Relaxed surfaces of In17N12 (R3m)

Miller indices refer to the conventional cell with roughly a = 3.5 Å, c = 141.2 Å. A slab's termination, or an adsorbate's site, needn't be the most stable one. Unless it was free, the lattice is the bulk crystal's, which may come from another functional.

A (10-14) slab (68 In and 48 N atoms), relaxed in r2SCAN+rVV10 with the first 45 atoms held:
116
Lattice="3.5274 0 0 0 47.2507 0 0 0 27.4487" pbc="T T F"
In 1.764 23.098 11.451
N 0 33.89 11.54
In 0 31.733 11.726
N 1.764 19.553 11.758
In 1.764 42.341 11.83
In 1.764 17.399 11.944
N 0 28.19 12.033
In 0 26.034 12.219
N 1.764 13.853 12.251
In 1.764 11.7 12.437
N 0 22.491 12.526
In 0 44.941 12.628
N 1.764 8.151 12.745
In 0 20.336 12.712
In 1.764 6 12.931
N 0 16.791 13.019
N 1.764 2.447 13.238
In 0 14.638 13.205
In 0 37.666 13.257
In 1.764 0.27 13.426
N 0 11.09 13.512
In 0 34.799 13.505
In 0 8.938 13.699
N 0 31.215 13.815
N 0 5.388 14.006
In 0 29.059 14.002
In 1.764 40.085 14.07
In 0 3.238 14.192
N 0 25.516 14.308
In 0 23.361 14.495
N 1.764 34.153 14.583
N 0 19.816 14.801
In 1.764 31.996 14.77
In 0 42.604 14.874
In 0 17.663 14.988
N 1.764 28.453 15.076
N 0 14.116 15.295
In 1.764 26.298 15.263
In 0 11.963 15.481
N 1.764 22.754 15.569
In 1.764 45.205 15.671
N 0 8.414 15.788
In 1.764 20.6 15.756
In 0 6.263 15.974
N 1.764 17.054 16.063
In 0 37.498 7.414
N 0 30.791 7.738
In 0 34.643 7.716
In 1.764 39.821 8.065
N 0 25.04 8.214
In 0 28.795 8.164
N 1.764 33.725 8.505
In 0 23.043 8.619
In 1.764 31.549 8.595
N 0 19.307 8.702
N 1.764 27.942 8.975
In 0 42.24 8.994
In 0 17.312 9.106
In 1.764 25.782 9.092
N 0 13.587 9.2
N 1.764 22.199 9.441
In 1.764 44.784 9.55
In 0 11.592 9.602
In 1.764 20.045 9.582
N 0 7.828 9.72
N 1.764 16.481 9.94
In 0 5.831 10.116
In 1.764 14.331 10.076
N 0 1.971 10.279
In 1.764 37.421 10.26
N 1.764 10.757 10.436
In 0 47.177 10.36
In 1.764 34.573 10.545
In 1.764 8.603 10.566
N 1.764 30.989 10.762
N 1.764 4.977 10.941
In 1.764 28.837 10.997
In 1.764 2.805 11.065
In 0 39.807 11.073
N 1.764 25.26 11.26
In 1.764 14.912 16.21
In 1.764 37.925 16.156
N 0 2.671 16.279
In 0 0.492 16.393
N 1.764 11.358 16.554
In 1.764 35.088 16.608
In 1.764 9.214 16.706
N 1.764 31.46 16.904
N 1.764 5.633 17.041
In 0 40.321 16.991
In 1.764 29.307 17.135
In 1.764 3.491 17.177
N 1.764 25.747 17.396
In 1.764 23.601 17.627
In 0 32.43 17.557
N 0 34.472 17.57
In 1.764 42.814 17.843
N 1.764 20.044 17.888
In 1.764 17.902 18.122
In 0 26.701 18.078
N 0 28.74 18.131
N 1.764 14.341 18.352
In 1.764 12.205 18.611
In 0 20.999 18.573
N 0 23.036 18.628
In 0 45.393 18.619
N 1.764 8.603 18.849
In 0 15.295 19.038
In 1.764 6.464 19.106
N 0 17.33 19.117
In 1.764 0.592 19.222
N 1.764 2.773 19.323
In 0 9.577 19.521
N 0 11.61 19.595
In 0 3.784 19.964
N 0 5.815 20.059

A (01-15) slab (68 In and 48 N atoms), relaxed in r2SCAN+rVV10 with the first 58 atoms held:
116
Lattice="3.5274 0 0 1.7637 47.3494 0 0 0 28.7232" pbc="T T F"
In 1.764 11.084 11.441
In 3.527 2.443 11.53
In 1.764 31.207 11.569
N 1.764 13.233 11.673
N 3.527 4.589 11.762
N 1.764 33.359 11.801
In 3.527 44.322 11.963
In 3.527 8.131 12.146
In 1.764 16.772 12.056
N 1.764 18.921 12.288
N 3.527 10.278 12.378
In 1.764 39.279 12.442
In 1.764 22.458 12.671
In 3.527 13.819 12.761
N 1.764 24.609 12.903
N 3.527 15.967 12.993
In 1.764 46.699 13.244
In 1.764 28.144 13.286
In 3.527 19.506 13.376
N 3.527 1.522 13.479
N 1.764 30.295 13.519
N 3.527 21.655 13.608
In 3.527 41.596 13.717
In 3.527 5.067 13.863
In 1.764 33.873 13.905
In 3.527 25.192 13.991
N 3.527 7.214 14.095
N 3.527 27.343 14.223
In 1.764 36.734 14.215
In 3.527 10.756 14.478
In 1.764 2.114 14.567
In 3.527 30.878 14.606
N 3.527 12.904 14.71
N 1.764 4.26 14.8
N 3.527 33.031 14.839
In 1.764 43.993 15
In 3.527 16.443 15.093
In 1.764 7.802 15.183
N 3.527 18.593 15.325
N 1.764 9.95 15.415
In 3.527 38.951 15.479
In 3.527 22.13 15.708
In 1.764 13.49 15.798
N 3.527 24.28 15.941
N 1.764 15.639 16.03
In 3.527 27.816 16.323
In 3.527 46.371 16.281
In 1.764 19.177 16.413
N 1.764 1.194 16.516
N 1.764 21.327 16.645
N 3.527 29.967 16.556
In 1.764 41.267 16.754
In 1.764 4.739 16.9
In 3.527 33.544 16.943
In 1.764 24.863 17.028
N 1.764 6.886 17.132
N 1.764 27.014 17.261
In 3.527 36.405 17.252
In 1.764 47.269 7.097
N 3.527 1.932 7.508
N 3.527 7.775 8.037
In 3.527 5.737 8.062
In 1.764 2.587 8.423
In 3.527 11.514 8.641
N 3.527 13.55 8.629
N 1.764 4.747 8.715
In 1.764 8.387 9.007
In 1.764 44.883 8.957
N 3.527 19.263 9.239
N 1.764 10.53 9.294
In 3.527 17.226 9.25
In 1.764 14.114 9.631
N 1.764 16.253 9.91
In 3.527 22.924 9.868
N 3.527 24.963 9.857
In 1.764 19.811 10.249
In 3.527 47.024 10.375
N 1.764 1.81 10.504
N 1.764 21.952 10.526
In 3.527 28.646 10.494
N 3.527 30.688 10.533
In 1.764 42.07 10.481
In 1.764 5.396 10.85
In 1.764 25.512 10.864
N 1.764 7.536 11.063
N 1.764 27.659 11.139
In 3.527 34.332 11.085
In 3.527 37.165 11.364
In 3.527 2.029 17.385
In 1.764 10.39 17.597
In 1.764 30.592 17.598
N 3.527 4.011 17.809
N 1.764 12.535 17.783
N 1.764 32.741 17.865
In 3.527 7.663 18.019
In 3.527 43.707 18.001
In 1.764 16.074 18.213
N 1.764 18.222 18.398
In 1.764 38.72 18.358
N 3.527 9.645 18.478
In 3.527 13.338 18.641
In 1.764 21.769 18.83
N 1.764 23.922 19.018
N 3.527 15.326 19.086
In 3.527 19.029 19.251
In 1.764 27.491 19.44
N 1.764 29.653 19.597
N 3.527 21.018 19.698
In 3.527 41.15 19.704
In 3.527 24.744 19.859
In 1.764 33.297 20.037
In 1.764 36.182 20.074
N 3.527 26.735 20.301
In 3.527 30.49 20.417
N 3.527 32.488 20.84
In 3.527 38.506 21.174

A (10-11) slab (68 In and 48 N atoms), relaxed in r2SCAN+rVV10 with the first 45 atoms held:
116
Lattice="3.5274 0 0 -1.7637 47.0858 0 0 0 26.3986" pbc="T T F"
In 1.764 0.073 11.03
N 1.764 2.258 10.983
In 0 39.697 11.192
N 0 33.744 11.32
N 0 28.024 11.444
In 0 31.579 11.367
In 0 25.861 11.491
In 0 20.143 11.615
N 0 22.305 11.568
In 0 14.425 11.738
N 0 16.585 11.692
N 0 10.864 11.815
N 0 5.143 11.939
In 0 8.705 11.862
In 0 2.985 11.986
In 1.764 42.159 12.157
In 0 44.702 13.12
In 0 34.525 13.341
In 0 37.402 13.278
N 0 30.927 13.418
N 0 25.209 13.542
In 0 28.764 13.465
In 0 23.047 13.589
In 0 17.328 13.712
N 0 19.489 13.666
In 0 11.609 13.836
N 0 13.769 13.789
N 0 8.047 13.913
N 0 2.324 14.037
In 0 5.889 13.96
In 0 0.139 14.084
In 1.764 39.763 14.246
In 1.764 31.646 14.421
N 1.764 33.81 14.374
In 1.764 25.927 14.545
N 1.764 28.09 14.498
N 1.764 22.371 14.622
N 1.764 16.651 14.746
In 1.764 20.21 14.669
In 1.764 14.491 14.792
In 1.764 8.771 14.916
N 1.764 10.93 14.869
In 1.764 3.051 15.04
N 1.764 5.209 14.993
In 0 42.225 15.211
N 0 30.937 7.327
In 0 0.193 7.42
N 0 25.149 7.433
N 0 19.403 7.555
In 0 28.917 7.631
In 0 34.827 7.572
N 0 13.662 7.683
In 0 23.133 7.736
In 0 37.724 7.702
N 0 7.898 7.819
In 0 17.388 7.854
N 0 2.159 7.957
In 0 11.647 7.977
In 0 5.88 8.108
In 1.764 31.642 8.225
In 1.764 25.839 8.346
N 1.764 33.828 8.28
In 1.764 40.091 8.321
N 1.764 28.003 8.373
In 1.764 20.087 8.475
N 1.764 22.244 8.504
In 1.764 14.351 8.6
N 1.764 16.506 8.63
In 1.764 8.604 8.722
N 1.764 10.761 8.753
In 1.764 2.832 8.854
N 1.764 4.998 8.889
In 1.764 45.102 9.425
In 0 42.506 9.498
N 1.764 30.913 10.349
In 1.764 34.479 10.381
In 1.764 37.336 10.425
N 1.764 25.174 10.48
In 1.764 28.745 10.455
N 1.764 19.444 10.61
In 1.764 23.016 10.577
N 1.764 13.717 10.737
In 1.764 17.291 10.699
In 1.764 11.565 10.819
In 1.764 5.841 10.937
N 1.764 7.99 10.866
In 1.764 44.683 15.949
In 1.764 37.459 16.164
N 1.764 30.968 16.513
In 1.764 34.606 16.461
N 1.764 25.238 16.637
In 1.764 28.806 16.609
In 1.764 23.082 16.731
N 1.764 19.517 16.761
N 1.764 13.793 16.885
In 1.764 17.363 16.854
In 1.764 0.068 16.986
N 1.764 8.052 17.012
In 1.764 11.643 16.977
N 1.764 2.236 17.13
In 1.764 5.904 17.104
In 0 31.89 17.236
In 0 39.836 17.15
In 0 26.145 17.381
N 0 33.926 17.38
In 0 20.424 17.507
In 0 14.704 17.63
N 0 28.176 17.566
In 0 8.976 17.749
N 0 22.453 17.693
In 0 3.2 17.847
N 0 16.732 17.816
N 0 11.001 17.934
N 0 5.22 18.036
In 1.764 42.239 18.132
In 0 44.796 18.853

A (10-17) slab (68 In and 48 N atoms), relaxed in r2SCAN+rVV10 with the first 63 atoms held:
116
Lattice="3.5274 0 0 -1.7637 47.6114 0 0 0 29.1245" pbc="T T F"
In 0 5.693 11.458
N 1.764 25.257 11.585
In 0 31.754 11.632
N 1.764 10.81 11.713
In 0 44.993 11.687
In 1.764 23.119 11.909
N 0 2.167 11.992
In 1.764 8.674 12.037
N 0 28.237 12.164
In 0 0.007 12.319
N 1.764 19.601 12.442
In 0 26.099 12.488
N 1.764 5.151 12.57
In 1.764 17.464 12.766
In 0 37.773 12.78
In 1.764 3.017 12.893
N 0 22.582 13.02
In 0 34.928 13.211
N 1.764 13.944 13.299
In 0 20.444 13.344
In 1.764 40.239 13.437
In 1.764 11.807 13.622
N 0 31.37 13.75
N 0 16.925 13.877
In 0 29.231 14.074
In 0 42.804 14.078
N 1.764 8.285 14.155
In 0 14.788 14.201
N 1.764 34.352 14.328
In 1.764 6.15 14.479
N 0 25.714 14.606
N 0 11.267 14.734
In 1.764 32.211 14.652
In 1.764 45.45 14.707
In 0 23.576 14.93
N 1.764 2.625 15.012
In 0 9.131 15.057
N 1.764 28.695 15.185
In 1.764 0.464 15.34
N 0 20.058 15.462
In 1.764 26.556 15.508
N 0 5.609 15.59
In 0 17.921 15.786
In 1.764 38.23 15.8
In 0 3.474 15.914
N 1.764 23.039 16.041
In 1.764 35.385 16.231
N 0 14.401 16.319
In 1.764 20.901 16.365
In 0 40.696 16.457
In 0 12.265 16.642
N 1.764 31.827 16.77
N 1.764 17.382 16.897
In 1.764 29.688 17.094
In 1.764 43.262 17.098
N 0 8.743 17.176
In 1.764 15.245 17.221
N 0 34.809 17.348
In 0 6.608 17.499
N 1.764 26.172 17.626
In 0 32.668 17.673
In 0 45.907 17.728
N 1.764 11.725 17.754
In 0 33.363 6.93
N 0 30.631 7.708
In 0 28.615 8.201
N 1.764 33.463 8.233
N 0 24.868 8.556
In 1.764 31.328 8.665
In 0 22.894 9.086
N 1.764 27.827 9.087
N 0 19.17 9.405
In 1.764 25.659 9.382
In 0 17.201 9.934
N 1.764 22.104 9.955
In 1.764 34.482 10.131
In 1.764 19.957 10.239
In 1.764 37.407 10.152
N 0 13.512 10.253
In 0 39.897 10.4
In 0 11.547 10.793
N 1.764 16.431 10.821
N 1.764 30.897 10.782
In 1.764 14.292 11.099
In 1.764 28.773 11.091
In 1.764 42.41 11.208
N 0 7.767 11.283
N 0 33.906 11.286
N 0 3.054 18.028
In 1.764 9.593 18.044
In 1.764 24.037 18.028
In 0 0.889 18.21
N 0 29.226 18.165
In 0 27.177 18.265
N 1.764 20.498 18.532
N 1.764 6.049 18.606
In 1.764 39.13 18.759
In 1.764 3.925 18.868
In 1.764 18.367 18.895
In 0 21.501 19.143
N 0 23.543 19.064
In 0 36.245 19.072
N 1.764 14.817 19.389
In 0 41.878 19.491
In 1.764 12.692 19.757
N 0 17.859 19.926
In 0 15.823 20.001
N 1.764 9.104 20.229
In 1.764 46.128 20.502
In 1.764 6.982 20.622
In 0 10.124 20.832
N 0 12.158 20.775
In 1.764 1.098 20.986
N 1.764 3.288 21.035
In 0 4.33 21.62
N 0 6.363 21.6

A (01-18) slab (68 In and 48 N atoms), relaxed in r2SCAN+rVV10 with the first 72 atoms held:
116
Lattice="3.5274 0 0 0 47.7745 0 0 0 30.1127" pbc="T T F"
N 0 24.715 11.446
N 1.764 7.28 11.529
In 1.764 19.593 11.593
In 0 2.16 11.676
In 1.764 44.448 11.76
In 0 39.386 11.918
N 0 4.287 12.044
N 1.764 21.723 11.961
In 1.764 10.79 12.136
In 0 28.219 12.052
N 0 30.351 12.421
N 1.764 12.919 12.505
In 1.764 25.228 12.568
In 0 7.798 12.652
N 1.764 27.36 12.937
N 0 9.926 13.02
In 0 33.897 13.035
In 1.764 16.427 13.112
In 0 46.74 13.19
In 1.764 41.616 13.337
N 1.764 18.557 13.48
In 1.764 30.864 13.543
In 0 36.732 13.525
N 0 1.118 13.563
In 0 13.435 13.627
N 1.764 32.997 13.912
N 0 15.565 13.996
In 1.764 22.063 14.087
In 0 4.632 14.171
N 0 6.759 14.539
N 1.764 24.194 14.456
In 0 19.072 14.603
In 1.764 1.639 14.686
In 0 43.928 14.77
In 1.764 38.865 14.928
N 0 21.202 14.972
N 1.764 3.767 15.055
In 0 10.27 15.146
In 1.764 27.698 15.062
N 1.764 29.831 15.431
N 0 12.399 15.515
In 0 24.707 15.578
In 1.764 7.277 15.662
N 0 26.839 15.947
N 1.764 9.406 16.03
In 1.764 33.376 16.045
In 0 15.906 16.122
In 1.764 46.219 16.2
In 0 41.095 16.347
N 0 18.036 16.491
In 1.764 36.212 16.535
N 1.764 0.597 16.573
In 1.764 12.914 16.638
In 0 30.343 16.553
N 0 32.476 16.923
N 1.764 15.044 17.006
In 0 21.542 17.097
In 1.764 4.111 17.181
N 1.764 6.238 17.549
N 0 23.673 17.466
In 1.764 18.551 17.613
In 0 1.119 17.697
In 1.764 43.407 17.781
In 0 38.344 17.938
N 1.764 20.681 17.982
N 0 3.246 18.065
In 0 27.177 18.072
In 1.764 9.749 18.157
N 0 29.31 18.441
N 1.764 11.878 18.525
In 1.764 24.186 18.588
In 0 6.756 18.672
In 0 47.657 7.168
N 0 1.881 7.636
In 0 5.669 8.426
N 0 7.704 8.527
In 1.764 2.496 8.582
In 0 45.153 8.838
N 1.764 4.633 9.01
In 0 11.409 9.376
In 1.764 8.26 9.533
N 0 13.442 9.493
N 1.764 10.38 9.956
In 0 42.206 10.221
In 0 17.102 10.36
In 1.764 47.239 10.354
In 1.764 13.947 10.526
N 0 19.134 10.526
N 1.764 1.587 10.611
N 1.764 16.068 10.936
In 1.764 5.155 11.186
In 0 22.694 11.316
N 0 8.825 18.898
N 1.764 26.331 18.968
In 0 32.828 19.057
In 1.764 15.344 19.211
In 0 35.716 19.201
In 1.764 40.722 19.325
In 0 12.596 19.46
N 1.764 17.477 19.534
In 1.764 29.853 19.523
N 1.764 31.983 19.94
N 0 14.548 20.043
In 1.764 20.986 20.19
In 0 18.226 20.439
N 1.764 23.125 20.515
In 1.764 38.067 20.807
N 0 20.183 21.01
In 1.764 26.658 21.172
In 0 23.891 21.408
N 1.764 28.811 21.473
In 1.764 35.284 21.723
N 0 25.849 21.983
In 1.764 32.403 22.147
In 0 29.596 22.339
N 0 31.565 22.907
